Relaxed crystal structures

AcTaO4 (P2/c), relaxed in r2SCAN+rVV10:
{"group": "P2/c", "cell": {"a": 5.423, "b": 5.853, "c": 5.547, "beta": 96.03}, "sites": [["Ac", "2e", 0, 0.2332, 0.25], ["Ta", "2f", 0.5, 0.6766, 0.25], ["O", "4g", 0.7356, 0.8899, 0.3746], ["O", "4g", 0.2846, 0.5591, 0.4936]]}

AcTaO4 (C2/c), relaxed in r2SCAN+rVV10:
{"group": "I2/a", "cell": {"a": 5.195, "b": 11.721, "c": 5.791, "beta": 95.31}, "sites": [["Ac", "4e", 0.25, 0.6332, 0], ["Ta", "4e", 0.25, 0.0956, 0], ["O", "8f", 0.0382, 0.0314, 0.2249], ["O", "8f", 0.4811, 0.2006, 0.1433]]}

AcNbO4 (P2/c), relaxed in r2SCAN+rVV10:
{"group": "P2/c", "cell": {"a": 5.393, "b": 5.848, "c": 5.578, "beta": 95.07}, "sites": [["Ac", "2e", 0, 0.2381, 0.25], ["Nb", "2f", 0.5, 0.6853, 0.25], ["O", "4g", 0.7319, 0.8942, 0.382], ["O", "4g", 0.2791, 0.558, 0.4815]]}

LaNbO4 (P21/c), relaxed in r2SCAN+rVV10:
{"group": "P2_1/n", "cell": {"a": 7.49, "b": 7.321, "c": 7.115, "beta": 120.35}, "sites": [["La", "4e", 0.2969, 0.1455, 0.1298], ["Nb", "4e", 0.284, 0.1859, 0.6058], ["O", "4e", 0.2807, 0.9802, 0.4608], ["O", "4e", 0.4116, 0.3364, 0.4896], ["O", "4e", 0.531, 0.1518, 0.8827], ["O", "4e", 0.1229, 0.1778, 0.7451]]}

LaVO4 (P21/c), no spin, relaxed in r2SCAN+rVV10:
{"group": "P2_1/n", "cell": {"a": 7.018, "b": 7.259, "c": 6.7, "beta": 104.85}, "sites": [["La", "4e", 0.277, 0.1574, 0.1045], ["V", "4e", 0.3009, 0.1659, 0.616], ["O", "4e", 0.244, 0.9987, 0.4282], ["O", "4e", 0.3859, 0.3448, 0.4968], ["O", "4e", 0.4839, 0.1073, 0.8248], ["O", "4e", 0.1181, 0.2219, 0.7299]]}

LaNbO4 (Pbcn), relaxed in r2SCAN+rVV10:
{"group": "Pbcn", "cell": {"a": 5.355, "b": 12.225, "c": 5.293}, "sites": [["La", "4c", 0, 0.1347, 0.25], ["Nb", "4c", 0, 0.4124, 0.25], ["O", "8d", 0.1791, 0.3072, 0.0733], ["O", "8d", 0.2349, 0.4741, 0.4846]]}

LaNbO4 (P2/c), relaxed in r2SCAN+rVV10:
{"group": "P2/c", "cell": {"a": 5.289, "b": 5.679, "c": 5.482, "beta": 95.8}, "sites": [["La", "2e", 0, 0.2395, 0.25], ["Nb", "2f", 0.5, 0.6905, 0.25], ["O", "4g", 0.7372, 0.9041, 0.39], ["O", "4g", 0.2747, 0.5601, 0.4833]]}

LaNbO4 (P21/c), relaxed in r2SCAN+rVV10:
{"group": "P2_1/c", "cell": {"a": 7.575, "b": 5.518, "c": 7.944, "beta": 100.68}, "sites": [["La", "4e", 0.3466, 0.7661, 0.1014], ["Nb", "4e", 0.1664, 0.271, 0.323], ["O", "4e", 0.1664, 0.1581, 0.0539], ["O", "4e", 0.0535, 0.5804, 0.2065], ["O", "4e", 0.3837, 0.489, 0.3355], ["O", "4e", 0.3371, 0.0135, 0.3641]]}

LaNbO4 (C2/c), relaxed in r2SCAN+rVV10:
{"group": "I2/a", "cell": {"a": 5.23, "b": 22.831, "c": 5.532, "beta": 94.71}, "sites": [["La", "4e", 0.25, 0.5654, 0], ["La", "4e", 0.25, 0.8145, 0], ["Nb", "4e", 0.25, 0.0513, 0], ["Nb", "4e", 0.25, 0.299, 0], ["O", "8f", 0.0487, 0.0162, 0.2365], ["O", "8f", 0.487, 0.1028, 0.1485], ["O", "8f", 0.4855, 0.1487, 0.6459], ["O", "8f", 0.0217, 0.2352, 0.7257]]}
